Relaxed structures from a DFT study of Hf(OtBu)4 adsorbed on W(110), with half a layer of O in threefold hollows (2×1)

They can include metastable forms and reference structures, such as a clean host or a free molecule. Learned potentials proposed many of the starting structures, and made any amorphous part.

A slab (C16H36HfO16W96), relaxed in r2SCAN+rVV10 with the first 48 atoms held:
165
Lattice="13.7798 0 0 -3.9889 12.308 0 0 0 32" pbc="T T F"
W 4.714 0.513 5
W 11.604 0.513 5
W 0.363 1.538 5
W 7.253 1.538 5
W 2.901 2.564 5
W 9.791 2.564 5
W 5.439 3.59 5
W 12.329 3.59 5
W 1.088 4.615 5
W 7.978 4.615 5
W 3.626 5.641 5
W 10.516 5.641 5
W -0.725 6.667 5
W 6.165 6.667 5
W 1.813 7.692 5
W 8.703 7.692 5
W -2.538 8.718 5
W 4.351 8.718 5
W 0 9.744 5
W 6.89 9.744 5
W 2.538 10.77 5
W 9.428 10.77 5
W -1.813 11.795 5
W 5.077 11.795 5
W 0 0 7.235
W 6.89 0 7.235
W 2.538 1.026 7.235
W 9.428 1.026 7.235
W 5.077 2.051 7.235
W 11.967 2.051 7.235
W 0.725 3.077 7.235
W 7.615 3.077 7.235
W 3.264 4.103 7.235
W 10.154 4.103 7.235
W -1.088 5.128 7.235
W 5.802 5.128 7.235
W 1.45 6.154 7.235
W 8.34 6.154 7.235
W 3.989 7.18 7.235
W 10.879 7.18 7.235
W -0.363 8.205 7.235
W 6.527 8.205 7.235
W 2.176 9.231 7.235
W 9.066 9.231 7.235
W -2.176 10.257 7.235
W 4.714 10.257 7.235
W 0.363 11.282 7.235
W 7.253 11.282 7.235
W 4.698 0.535 9.433
W 11.588 0.506 9.454
W 0.35 1.538 9.495
W 7.241 1.546 9.492
W 2.883 2.573 9.452
W 9.772 2.568 9.453
W 5.423 3.604 9.494
W 12.315 3.59 9.487
W 1.071 4.615 9.451
W 7.958 4.62 9.455
W 10.508 5.648 9.495
W 3.606 5.652 9.5
W -0.733 6.682 9.486
W 6.143 6.675 9.459
W 1.777 7.712 9.523
W 8.696 7.7 9.497
W -2.52 8.719 9.488
W 4.325 8.721 9.464
W 6.876 9.744 9.502
W -0.008 9.75 9.518
W 2.516 10.776 9.456
W 9.413 10.768 9.456
W -1.823 11.801 9.5
W 5.062 11.798 9.492
W 4.959 2.105 11.648
W 11.843 2.068 11.645
W 1.34 6.171 11.64
W 8.21 6.189 11.647
W -2.288 10.278 11.643
W 0.394 11.29 11.639
W 13.672 0.027 11.66
W 6.771 0.061 11.653
W 2.567 1.024 11.695
W 9.454 1 11.703
W 0.758 3.042 11.694
W 7.641 3.064 11.7
W 3.149 4.144 11.667
W 10.025 4.133 11.656
W -1.075 5.074 11.676
W 5.822 5.124 11.706
W 10.9 7.138 11.705
W 4.003 7.175 11.718
W 6.402 8.252 11.673
W 2.17 9.237 11.749
W 9.099 9.209 11.704
W 4.567 10.301 11.655
W 7.284 11.257 11.707
W -0.489 8.144 12.04
O -0.904 3.342 12.828
O 5.985 3.405 12.846
O 9.258 7.472 12.842
O 5.631 11.584 12.844
O 0.923 1.34 12.85
O 7.805 1.359 12.851
O 4.164 5.446 12.86
O 11.069 5.412 12.853
O 2.371 7.492 12.873
O 7.434 9.537 12.858
O -1.198 11.61 12.921
O 0.679 9.862 13.066
O -0.482 7.659 13.855
H -0.706 4.918 14.347
H 1.007 5.445 14.287
H 9.946 9.875 14.281
H 3.128 3.191 14.427
H 3.571 11.377 14.404
C 0.066 5.495 14.849
Hf -0.121 11.176 14.81
H -3.377 12.274 14.81
H 5.569 2.596 14.936
H 11.291 6.529 15.139
C -0.364 6.925 15.102
O 3.763 0.731 15.245
H 3.442 9.061 15.271
H 7.023 0.454 15.362
H 1.825 2.481 15.391
C 2.824 2.917 15.443
H 1.623 7.683 15.373
C 9.823 9.685 15.355
C 3.531 11.794 15.415
H 10 8.627 15.532
H 8.786 9.911 15.61
O -1.668 10.387 15.642
H 4.561 11.943 15.746
H 0.249 5.008 15.81
C -1.719 6.957 15.783
O 1.447 10.713 15.826
C 0.692 7.625 15.934
C -3.419 12.039 15.875
C 3.823 1.924 16.027
C 5.234 2.497 15.967
H 2.79 3.83 16.041
H -1.968 7.985 16.028
C -3.006 10.595 16.124
H 0.386 8.629 16.215
H 9.34 12.209 16.224
C 3.457 9.467 16.286
C 2.776 10.832 16.318
H 1.234 0.418 16.393
H 5.257 3.487 16.428
H 5.932 1.856 16.507
H 4.499 9.565 16.598
H -1.673 6.374 16.706
H 0.867 7.055 16.85
H 2.96 8.763 16.953
C 3.476 1.593 17.478
H 2.428 1.316 17.594
C -3.013 10.277 17.614
H 6.248 0.037 17.776
H 4.094 0.764 17.828
H -2.698 9.247 17.789
C 2.708 11.351 17.75
H 9.765 10.407 18.029
H 3.668 2.459 18.115
H -2.327 10.943 18.142
H 3.707 11.413 18.186
H 2.101 10.681 18.363

A slab (C16H36HfO16W96), relaxed in r2SCAN+rVV10 with the first 48 atoms held:
165
Lattice="13.7798 0 0 -3.9889 12.308 0 0 0 32" pbc="T T F"
W 4.714 0.513 5
W 11.604 0.513 5
W 0.363 1.538 5
W 7.253 1.538 5
W 2.901 2.564 5
W 9.791 2.564 5
W 5.439 3.59 5
W 12.329 3.59 5
W 1.088 4.615 5
W 7.978 4.615 5
W 3.626 5.641 5
W 10.516 5.641 5
W -0.725 6.667 5
W 6.165 6.667 5
W 1.813 7.692 5
W 8.703 7.692 5
W -2.538 8.718 5
W 4.351 8.718 5
W 0 9.744 5
W 6.89 9.744 5
W 2.538 10.77 5
W 9.428 10.77 5
W -1.813 11.795 5
W 5.077 11.795 5
W 0 0 7.235
W 6.89 0 7.235
W 2.538 1.026 7.235
W 9.428 1.026 7.235
W 5.077 2.051 7.235
W 11.967 2.051 7.235
W 0.725 3.077 7.235
W 7.615 3.077 7.235
W 3.264 4.103 7.235
W 10.154 4.103 7.235
W -1.088 5.128 7.235
W 5.802 5.128 7.235
W 1.45 6.154 7.235
W 8.34 6.154 7.235
W 3.989 7.18 7.235
W 10.879 7.18 7.235
W -0.363 8.205 7.235
W 6.527 8.205 7.235
W 2.176 9.231 7.235
W 9.066 9.231 7.235
W -2.176 10.257 7.235
W 4.714 10.257 7.235
W 0.363 11.282 7.235
W 7.253 11.282 7.235
W 4.697 0.515 9.46
W 11.586 0.515 9.458
W 0.349 1.543 9.5
W 7.238 1.542 9.504
W 2.884 2.568 9.459
W 9.773 2.567 9.459
W 5.426 3.596 9.499
W 12.316 3.595 9.498
W 1.07 4.619 9.458
W 7.96 4.619 9.457
W 3.612 5.646 9.502
W 10.503 5.647 9.499
W -0.743 6.67 9.458
W 6.147 6.67 9.459
W 1.8 7.699 9.499
W 8.69 7.698 9.498
W -2.556 8.721 9.458
W 4.333 8.721 9.456
W -0.013 9.749 9.499
W 6.876 9.75 9.499
W 2.521 10.773 9.461
W 9.41 10.773 9.458
W -1.825 11.801 9.501
W 5.063 11.802 9.5
W 6.769 0.033 11.676
W 13.66 0.039 11.663
W 2.57 1.009 11.711
W 9.459 1.007 11.71
W 4.961 2.093 11.657
W 11.847 2.091 11.66
W 0.75 3.059 11.704
W 7.647 3.062 11.712
W 3.144 4.14 11.67
W 10.037 4.146 11.661
W -1.058 5.111 11.711
W 5.834 5.112 11.709
W 1.334 6.196 11.659
W 8.223 6.194 11.661
W 4.021 7.164 11.71
W 10.909 7.161 11.71
W -0.48 8.244 11.661
W 6.41 8.247 11.661
W 2.205 9.211 11.709
W 9.093 9.212 11.707
W -2.297 10.293 11.66
W 4.598 10.295 11.657
W 0.387 11.261 11.709
W 7.281 11.264 11.711
O -0.908 3.391 12.85
O 0.912 1.348 12.851
O 7.809 1.355 12.852
O 5.984 3.394 12.854
O 11.061 5.443 12.855
O 4.18 5.454 12.85
O 2.36 7.492 12.855
O 9.25 7.496 12.854
O 0.547 9.544 12.854
O 7.438 9.545 12.857
O -1.269 11.6 12.854
O 5.621 11.595 12.857
H 2.097 11.765 14.146
H 2.552 3.359 14.256
H -1.974 9.685 14.605
H -3.598 11.635 14.616
H 10.475 8.541 14.925
H 8.812 10.541 14.94
H 3.713 11.645 14.891
H 5.733 1.784 15.01
H 0.271 2.618 15.073
H 2.414 4.936 15.068
C 2.646 11.485 15.06
C 2.724 3.897 15.2
H 2.454 10.424 15.238
H 3.797 3.874 15.403
C -2.569 9.203 15.387
C 9.603 11.138 15.401
H 7.341 1.76 15.743
H 0.059 4.199 15.847
C 6.291 1.511 15.909
C 0.448 3.187 15.986
H -1.891 8.602 15.997
H 9.142 11.912 16.019
C 6.107 0.027 16.21
C -3.247 10.268 16.245
C 1.938 3.207 16.309
O 0.738 12.067 16.345
O 2.388 1.87 16.391
H 5.915 2.111 16.742
H -0.105 2.713 16.801
O -2.243 11.095 16.792
H 8.983 8.959 17.011
Hf 3.006 0.201 17.112
C 9.764 9.621 17.392
H 3.894 12.139 17.449
C 2.82 11.952 17.512
C 2.2 3.895 17.646
H 1.862 4.933 17.624
H 2.66 10.894 17.726
H 3.268 3.881 17.875
H 10.443 9.039 18.017
H 9.297 10.389 18.012
H 6.398 0.23 18.338
H 1.671 3.371 18.444
O 3.227 0.426 19.003
H -1.233 10.383 20.123
H -2.717 11.345 20.108
C 3.073 0.195 20.391
H 1.371 1.516 20.539
H 0.989 11.499 20.534
C -1.74 11.234 20.582
H 5.053 0.937 20.825
H 2.932 2.309 20.805
C 4.463 0.035 20.997
C 2.357 1.401 20.992
H -1.89 11.019 21.642
H 2.231 1.283 22.07
H 0.414 12.166 22.073

A slab (C16H36HfO16W96), relaxed in r2SCAN+rVV10 with the first 48 atoms held:
165
Lattice="13.7798 0 0 -3.9889 12.308 0 0 0 32" pbc="T T F"
W 4.714 0.513 5
W 11.604 0.513 5
W 0.363 1.538 5
W 7.253 1.538 5
W 2.901 2.564 5
W 9.791 2.564 5
W 5.439 3.59 5
W 12.329 3.59 5
W 1.088 4.615 5
W 7.978 4.615 5
W 3.626 5.641 5
W 10.516 5.641 5
W -0.725 6.667 5
W 6.165 6.667 5
W 1.813 7.692 5
W 8.703 7.692 5
W -2.538 8.718 5
W 4.351 8.718 5
W 0 9.744 5
W 6.89 9.744 5
W 2.538 10.77 5
W 9.428 10.77 5
W -1.813 11.795 5
W 5.077 11.795 5
W 0 0 7.235
W 6.89 0 7.235
W 2.538 1.026 7.235
W 9.428 1.026 7.235
W 5.077 2.051 7.235
W 11.967 2.051 7.235
W 0.725 3.077 7.235
W 7.615 3.077 7.235
W 3.264 4.103 7.235
W 10.154 4.103 7.235
W -1.088 5.128 7.235
W 5.802 5.128 7.235
W 1.45 6.154 7.235
W 8.34 6.154 7.235
W 3.989 7.18 7.235
W 10.879 7.18 7.235
W -0.363 8.205 7.235
W 6.527 8.205 7.235
W 2.176 9.231 7.235
W 9.066 9.231 7.235
W -2.176 10.257 7.235
W 4.714 10.257 7.235
W 0.363 11.282 7.235
W 7.253 11.282 7.235
W 4.699 0.535 9.433
W 11.588 0.506 9.454
W 0.35 1.538 9.495
W 7.241 1.546 9.492
W 2.883 2.573 9.452
W 9.771 2.568 9.453
W 5.423 3.604 9.494
W 12.315 3.591 9.486
W 1.071 4.615 9.451
W 7.958 4.62 9.455
W 10.508 5.648 9.495
W 3.605 5.652 9.5
W -0.734 6.682 9.486
W 6.143 6.675 9.459
W 1.776 7.712 9.522
W 8.695 7.7 9.497
W -2.52 8.719 9.489
W 4.325 8.721 9.464
W -0.008 9.75 9.518
W 6.876 9.744 9.502
W 2.516 10.775 9.456
W 9.413 10.768 9.457
W -1.823 11.801 9.5
W 5.062 11.798 9.492
W 4.959 2.105 11.647
W 11.843 2.068 11.644
W 1.34 6.172 11.639
W 8.209 6.19 11.647
W -2.289 10.278 11.644
W 0.394 11.289 11.638
W 13.673 0.027 11.66
W 6.771 0.061 11.652
W 2.567 1.025 11.694
W 9.453 0.999 11.703
W 0.758 3.043 11.693
W 7.641 3.064 11.7
W 3.148 4.145 11.667
W 10.024 4.132 11.656
W -1.076 5.074 11.677
W 5.822 5.124 11.706
W 10.899 7.138 11.706
W 4.003 7.176 11.717
W 6.403 8.252 11.674
W 2.168 9.236 11.748
W 9.1 9.209 11.704
W 4.566 10.3 11.655
W 7.284 11.257 11.707
W -0.49 8.142 12.043
O 0.924 1.343 12.849
O -0.903 3.342 12.826
O 5.984 3.404 12.846
O 9.258 7.472 12.843
O 5.631 11.584 12.844
O 7.804 1.358 12.852
O 4.165 5.448 12.859
O 11.062 5.412 12.852
O 2.37 7.489 12.872
O 7.435 9.538 12.858
O -1.197 11.612 12.92
O 0.681 9.866 13.069
O -0.475 7.655 13.857
H 0.789 5.301 14.264
H 3.25 3.225 14.406
H -0.959 4.942 14.404
H 9.928 9.823 14.36
H 3.503 11.305 14.354
Hf -0.125 11.181 14.81
H -3.449 12.271 14.752
C -0.117 5.449 14.865
H 5.666 2.575 14.951
C -0.398 6.917 15.107
O 3.817 0.746 15.217
H 11.233 6.731 15.176
H 3.36 8.99 15.222
H 7.013 0.391 15.331
H 1.914 2.537 15.342
C 2.921 2.951 15.414
H 1.674 7.41 15.354
C 9.794 9.727 15.444
C 3.506 11.723 15.366
H 9.949 8.685 15.713
H 8.761 9.997 15.672
O -1.691 10.446 15.651
H 4.55 11.854 15.66
H 0.063 4.964 15.828
C -1.732 7.09 15.808
O 1.419 10.677 15.849
C -3.436 12.107 15.831
C 0.741 7.514 15.907
C 3.889 1.933 16.009
C 5.314 2.474 15.976
H 2.895 3.861 16.018
H -1.88 8.14 16.041
H 0.58 8.568 16.122
C -3.021 10.677 16.147
H 13.332 0 16.22
C 3.426 9.397 16.234
H 1.249 0.511 16.267
C 2.767 10.772 16.295
H 5.352 3.458 16.448
H 5.988 1.811 16.52
H 4.482 9.48 16.501
H -1.732 6.514 16.736
H 0.833 6.981 16.856
H 2.949 8.7 16.923
H 2.459 1.324 17.54
C 3.51 1.597 17.45
C -2.998 10.433 17.651
C 2.757 11.289 17.729
H 4.118 0.765 17.81
H 2.32 12.287 17.773
H -2.672 9.414 17.868
H 3.69 2.46 18.095
H 9.787 10.577 18.077
H -2.307 11.127 18.133
H 3.772 11.34 18.128
H 2.167 10.624 18.362

A slab (C16H36HfO16W96), relaxed in r2SCAN+rVV10 with the first 48 atoms held:
165
Lattice="13.7798 0 0 -3.9889 12.308 0 0 0 32" pbc="T T F"
W 4.714 0.513 5
W 11.604 0.513 5
W 0.363 1.538 5
W 7.253 1.538 5
W 2.901 2.564 5
W 9.791 2.564 5
W 5.439 3.59 5
W 12.329 3.59 5
W 1.088 4.615 5
W 7.978 4.615 5
W 3.626 5.641 5
W 10.516 5.641 5
W -0.725 6.667 5
W 6.165 6.667 5
W 1.813 7.692 5
W 8.703 7.692 5
W -2.538 8.718 5
W 4.351 8.718 5
W 0 9.744 5
W 6.89 9.744 5
W 2.538 10.77 5
W 9.428 10.77 5
W -1.813 11.795 5
W 5.077 11.795 5
W 0 0 7.235
W 6.89 0 7.235
W 2.538 1.026 7.235
W 9.428 1.026 7.235
W 5.077 2.051 7.235
W 11.967 2.051 7.235
W 0.725 3.077 7.235
W 7.615 3.077 7.235
W 3.264 4.103 7.235
W 10.154 4.103 7.235
W -1.088 5.128 7.235
W 5.802 5.128 7.235
W 1.45 6.154 7.235
W 8.34 6.154 7.235
W 3.989 7.18 7.235
W 10.879 7.18 7.235
W -0.363 8.205 7.235
W 6.527 8.205 7.235
W 2.176 9.231 7.235
W 9.066 9.231 7.235
W -2.176 10.257 7.235
W 4.714 10.257 7.235
W 0.363 11.282 7.235
W 7.253 11.282 7.235
W -0.742 6.663 9.447
W -2.555 8.714 9.441
W 4.693 0.5 9.498
W 11.589 0.513 9.454
W 0.355 1.541 9.496
W 7.24 1.544 9.498
W 2.888 2.562 9.455
W 9.777 2.564 9.451
W 5.425 3.596 9.491
W 12.321 3.593 9.492
W 1.075 4.62 9.455
W 7.96 4.62 9.45
W 10.505 5.644 9.487
W 3.613 5.652 9.493
W 6.148 6.674 9.452
W 1.799 7.704 9.503
W 8.69 7.699 9.495
W 4.331 8.727 9.46
W -0.017 9.749 9.523
W 6.879 9.751 9.5
W 2.5 10.778 9.488
W 9.415 10.771 9.457
W -1.811 11.793 9.51
W 5.061 11.8 9.5
W 3.156 4.148 11.648
W 10.039 4.147 11.645
W -0.506 8.21 11.63
W 13.661 0.044 11.651
W 6.811 0.057 11.684
W 2.57 1.007 11.721
W 9.489 1.014 11.697
W 4.958 2.114 11.651
W 11.864 2.089 11.655
W 0.76 3.061 11.697
W 7.659 3.073 11.693
W -1.061 5.104 11.692
W 5.837 5.129 11.698
W 1.332 6.189 11.67
W 8.224 6.2 11.653
W 4.023 7.168 11.701
W 10.902 7.154 11.693
W 6.412 8.247 11.666
W 2.202 9.22 11.72
W 9.098 9.215 11.705
W -2.279 10.275 11.654
W 4.604 10.302 11.663
W 7.296 11.265 11.711
W 0.468 11.348 11.995
O 0.907 1.357 12.846
O 7.857 1.366 12.84
O -0.893 3.402 12.848
O 6.017 3.436 12.836
O 4.176 5.446 12.849
O 11.059 5.441 12.84
O 2.383 7.507 12.847
O 9.248 7.494 12.845
O 7.433 9.543 12.858
O -1.414 11.585 12.86
O 5.64 11.604 12.852
O 0.537 9.417 12.953
H 3.507 1.622 14.062
H 5.975 1.686 14.104
H 0.922 5.117 14.073
O 0.843 11.483 14.257
H 10.424 9.472 14.427
H -1.492 5.437 14.778
H 4.081 8.022 14.78
H 4.085 10.595 14.812
C 3.498 1.096 15.03
H 2.238 5.877 14.986
O 0.148 7.495 14.967
H 2.613 0.467 15.074
H 6.906 0.594 15.121
C 5.987 1.172 15.056
C 1.27 5.384 15.08
Hf 0.494 9.428 15.075
C 4.773 0.289 15.218
H 10.942 7.973 15.21
C 10.466 8.939 15.384
H -3.158 11.639 15.508
H 1.389 4.449 15.634
C 0.247 6.3 15.739
H 9.44 8.774 15.719
H 3.432 1.872 15.796
H 5.999 1.946 15.828
C -1.118 5.624 15.783
C 4.156 8.022 15.87
O -1.188 9.893 15.9
C 4.255 10.511 15.888
O 2.164 9.352 16.023
H 5.212 7.966 16.143
H 5.331 10.429 16.056
H 3.656 7.128 16.246
H -1.055 4.668 16.308
H -1.841 6.255 16.304
C 3.523 9.29 16.437
C -2.518 9.769 16.382
H 3.903 11.426 16.365
C -3.126 11.165 16.492
C 0.809 12.079 16.664
H 9.632 11.106 16.874
H -0.058 11.466 16.904
H 1.72 11.52 16.866
C 0.701 6.633 17.16
H 1.693 7.079 17.152
H -2.54 11.793 17.165
H 4.782 0.637 17.327
H 0.01 7.341 17.624
H -2.077 8.086 17.665
H 0.726 5.729 17.774
C -2.481 9.095 17.75
C 3.566 9.282 17.962
H 10.296 9.028 18.176
H 4.599 9.263 18.315
H 3.05 8.407 18.359
H -1.85 9.666 18.435
H 3.083 10.176 18.36

A slab (C16H36HfO16W96), relaxed in r2SCAN+rVV10 with the first 48 atoms held:
165
Lattice="13.7798 0 0 -3.9889 12.308 0 0 0 32" pbc="T T F"
W 4.714 0.513 5
W 11.604 0.513 5
W 0.363 1.538 5
W 7.253 1.538 5
W 2.901 2.564 5
W 9.791 2.564 5
W 5.439 3.59 5
W 12.329 3.59 5
W 1.088 4.615 5
W 7.978 4.615 5
W 3.626 5.641 5
W 10.516 5.641 5
W -0.725 6.667 5
W 6.165 6.667 5
W 1.813 7.692 5
W 8.703 7.692 5
W -2.538 8.718 5
W 4.351 8.718 5
W 0 9.744 5
W 6.89 9.744 5
W 2.538 10.77 5
W 9.428 10.77 5
W -1.813 11.795 5
W 5.077 11.795 5
W 0 0 7.235
W 6.89 0 7.235
W 2.538 1.026 7.235
W 9.428 1.026 7.235
W 5.077 2.051 7.235
W 11.967 2.051 7.235
W 0.725 3.077 7.235
W 7.615 3.077 7.235
W 3.264 4.103 7.235
W 10.154 4.103 7.235
W -1.088 5.128 7.235
W 5.802 5.128 7.235
W 1.45 6.154 7.235
W 8.34 6.154 7.235
W 3.989 7.18 7.235
W 10.879 7.18 7.235
W -0.363 8.205 7.235
W 6.527 8.205 7.235
W 2.176 9.231 7.235
W 9.066 9.231 7.235
W -2.176 10.257 7.235
W 4.714 10.257 7.235
W 0.363 11.282 7.235
W 7.253 11.282 7.235
W 4.697 0.515 9.46
W 11.586 0.516 9.459
W 0.349 1.543 9.5
W 7.239 1.543 9.501
W 2.884 2.567 9.459
W 9.773 2.567 9.459
W 5.426 3.594 9.501
W 12.317 3.595 9.5
W 1.071 4.619 9.457
W 7.959 4.618 9.458
W 3.613 5.647 9.5
W 10.503 5.647 9.499
W -0.744 6.669 9.458
W 6.146 6.67 9.459
W 1.8 7.698 9.499
W 8.69 7.699 9.499
W -2.557 8.72 9.458
W 4.334 8.72 9.459
W -0.014 9.749 9.5
W 6.876 9.749 9.5
W 2.521 10.772 9.459
W 9.41 10.772 9.458
W -1.826 11.801 9.498
W 5.064 11.801 9.5
W 6.772 0.036 11.665
W 13.66 0.038 11.663
W 2.568 1.007 11.709
W 9.459 1.008 11.712
W 4.959 2.09 11.667
W 11.849 2.093 11.662
W 0.756 3.062 11.71
W 7.646 3.06 11.71
W 3.148 4.144 11.662
W 10.036 4.142 11.66
W -1.059 5.11 11.709
W 5.833 5.112 11.712
W 1.335 6.194 11.659
W 8.223 6.195 11.66
W 4.02 7.162 11.713
W 10.909 7.161 11.712
W -0.48 8.244 11.66
W 6.411 8.246 11.663
W 2.207 9.211 11.709
W 9.096 9.212 11.71
W -2.294 10.297 11.657
W 4.598 10.296 11.66
W 0.391 11.263 11.709
W 7.28 11.263 11.712
O 0.908 1.349 12.844
O 7.8 1.346 12.854
O -0.903 3.391 12.856
O 5.988 3.399 12.853
O 4.171 5.442 12.855
O 11.063 5.439 12.854
O 2.36 7.493 12.853
O 9.245 7.494 12.851
O 0.548 9.548 12.85
O 7.438 9.547 12.855
O -1.266 11.597 12.856
O 5.621 11.596 12.857
H 2.272 11.246 14.352
H 4.812 0.996 14.484
H 0.07 7.402 14.541
H -3.528 11.342 14.454
H -2.282 8.322 14.599
H 8.796 12.275 14.883
H -0.569 5.79 14.954
H 10.808 6.762 15.089
H 3.646 12.069 15.123
H 6.165 1.896 15.194
H 1.967 0.908 15.27
C 2.733 11.501 15.315
C 9.542 11.566 15.257
C 5.307 1.263 15.426
C -0.194 6.732 15.365
C 11.264 7.682 15.459
H 9.035 10.639 15.532
H 0.546 1.878 15.691
H 2.991 10.564 15.813
H 0.717 6.532 15.932
H 4.595 1.831 16.028
C 1.241 1.12 16.058
H 10.538 8.212 16.08
C -1.243 7.4 16.249
C 1.739 12.298 16.154
O 0.59 11.502 16.348
C -3.478 12.145 16.449
O -0.712 8.629 16.701
H 1.773 1.52 16.925
O -2.517 11.189 16.851
H 11.84 5.555 17.156
Hf -0.773 10.478 17.242
H 12.577 0.815 17.349
H 7.221 0.949 17.407
C 6.33 0.328 17.516
C -1.55 6.528 17.464
C 13.343 0.085 17.617
H 8.863 11.463 17.907
H 2.616 11.719 18.042
H 5.6 0.867 18.123
H -0.643 6.372 18.05
H 11.486 7.015 18.098
H 0.121 0.465 18.475
O -0.483 10.585 19.133
H -0.224 8.258 20.328
H -1.921 8.757 20.401
C -0.512 10.389 20.531
H 1.604 9.97 20.63
H -2.512 11.182 20.697
C -0.925 8.945 20.806
H 1.191 11.681 20.821
H 2.756 0.082 20.9
C 0.887 10.664 21.073
C -1.525 11.362 21.126
H -0.941 8.739 21.878
H 0.916 10.55 22.158
H -1.589 11.249 22.21

A slab (C16H36HfO16W96), relaxed in r2SCAN+rVV10 with the first 48 atoms held:
165
Lattice="13.7798 0 0 -3.9889 12.308 0 0 0 32" pbc="T T F"
W 4.714 0.513 5
W 11.604 0.513 5
W 0.363 1.538 5
W 7.253 1.538 5
W 2.901 2.564 5
W 9.791 2.564 5
W 5.439 3.59 5
W 12.329 3.59 5
W 1.088 4.615 5
W 7.978 4.615 5
W 3.626 5.641 5
W 10.516 5.641 5
W -0.725 6.667 5
W 6.165 6.667 5
W 1.813 7.692 5
W 8.703 7.692 5
W -2.538 8.718 5
W 4.351 8.718 5
W 0 9.744 5
W 6.89 9.744 5
W 2.538 10.77 5
W 9.428 10.77 5
W -1.813 11.795 5
W 5.077 11.795 5
W 0 0 7.235
W 6.89 0 7.235
W 2.538 1.026 7.235
W 9.428 1.026 7.235
W 5.077 2.051 7.235
W 11.967 2.051 7.235
W 0.725 3.077 7.235
W 7.615 3.077 7.235
W 3.264 4.103 7.235
W 10.154 4.103 7.235
W -1.088 5.128 7.235
W 5.802 5.128 7.235
W 1.45 6.154 7.235
W 8.34 6.154 7.235
W 3.989 7.18 7.235
W 10.879 7.18 7.235
W -0.363 8.205 7.235
W 6.527 8.205 7.235
W 2.176 9.231 7.235
W 9.066 9.231 7.235
W -2.176 10.257 7.235
W 4.714 10.257 7.235
W 0.363 11.282 7.235
W 7.253 11.282 7.235
W 4.696 0.516 9.459
W 11.586 0.516 9.458
W 0.349 1.544 9.498
W 7.239 1.545 9.5
W 2.884 2.567 9.46
W 9.773 2.567 9.459
W 5.426 3.594 9.502
W 12.316 3.595 9.5
W 1.071 4.618 9.459
W 7.96 4.618 9.459
W 3.612 5.646 9.501
W 10.503 5.647 9.5
W -0.743 6.67 9.457
W 6.146 6.67 9.458
W 1.8 7.698 9.5
W 8.69 7.699 9.499
W -2.557 8.721 9.459
W 4.333 8.722 9.458
W -0.013 9.75 9.499
W 6.877 9.75 9.499
W 2.521 10.772 9.459
W 9.41 10.771 9.458
W -1.827 11.8 9.5
W 5.063 11.801 9.5
W 6.773 0.04 11.661
W 13.662 0.04 11.656
W 2.566 1.007 11.709
W 9.455 1.007 11.711
W 4.958 2.088 11.666
W 11.846 2.089 11.663
W 0.754 3.058 11.708
W 7.646 3.06 11.712
W 3.145 4.142 11.667
W 10.036 4.145 11.662
W -1.057 5.114 11.71
W 5.833 5.112 11.709
W 1.335 6.196 11.662
W 8.223 6.194 11.66
W 4.019 7.165 11.711
W 10.908 7.162 11.71
W -0.479 8.245 11.66
W 6.41 8.247 11.659
W 2.207 9.214 11.713
W 9.096 9.213 11.713
W -2.293 10.295 11.661
W 4.597 10.297 11.662
W 0.394 11.263 11.709
W 7.282 11.264 11.71
O -0.905 3.402 12.844
O 0.909 1.34 12.855
O 7.796 1.34 12.858
O 5.987 3.4 12.854
O 11.063 5.442 12.857
O 4.176 5.453 12.851
O 2.358 7.494 12.855
O 9.25 7.491 12.855
O 0.546 9.545 12.853
O 7.431 9.546 12.851
O -1.265 11.6 12.851
O 5.625 11.599 12.855
H 4.325 1.091 14.348
H 12.395 1.147 14.437
H 2.873 3.145 14.459
H -1.745 9.57 14.596
H 9.654 10.414 14.602
H 10.891 2.026 14.813
H -2.347 7.942 15.001
H 5.696 1.914 15.123
H 9.002 8.836 15.091
C 11.645 1.34 15.211
H 4.225 4.052 15.164
C 4.78 1.35 15.312
H 0.019 3.068 15.322
C 3.366 3.421 15.399
C -2.006 8.896 15.416
H 11.16 0.394 15.459
C 9.423 9.773 15.462
H 12.326 3.981 15.688
H 5.032 0.415 15.817
H 2.652 3.997 15.993
H -1.102 8.721 16.003
C 3.783 2.155 16.14
C -0.746 3.247 16.081
H 8.669 10.285 16.065
O 2.633 1.362 16.336
C -3.092 9.536 16.278
C 12.338 1.936 16.435
O -2.609 10.783 16.731
O 13.316 1.011 16.866
H -0.265 3.663 16.97
H 10.042 7.673 17.186
Hf 1.292 0.328 17.253
H 10.558 2.845 17.277
H 5.271 3.128 17.39
C 4.381 2.505 17.501
C 10.385 8.663 17.493
C 11.338 2.138 17.568
H 10.869 1.188 17.83
H 4.656 1.593 18.035
H 3.648 3.047 18.102
H -2.497 8.549 18.104
H 9.607 9.127 18.103
H 11.849 2.526 18.451
O 1.593 0.47 19.139
H -3.316 10.655 20.423
C 1.532 0.326 20.543
H -1.547 10.677 20.476
H 13.161 0.507 20.566
H 3.668 0.557 20.756
H 0.241 2.041 20.767
H 2.76 2.073 20.863
C -2.45 11.144 20.873
C 0.245 0.983 21.033
C 2.755 1.017 21.139
H -2.482 10.981 21.953
H 0.148 0.896 22.117
H 2.757 0.94 22.227
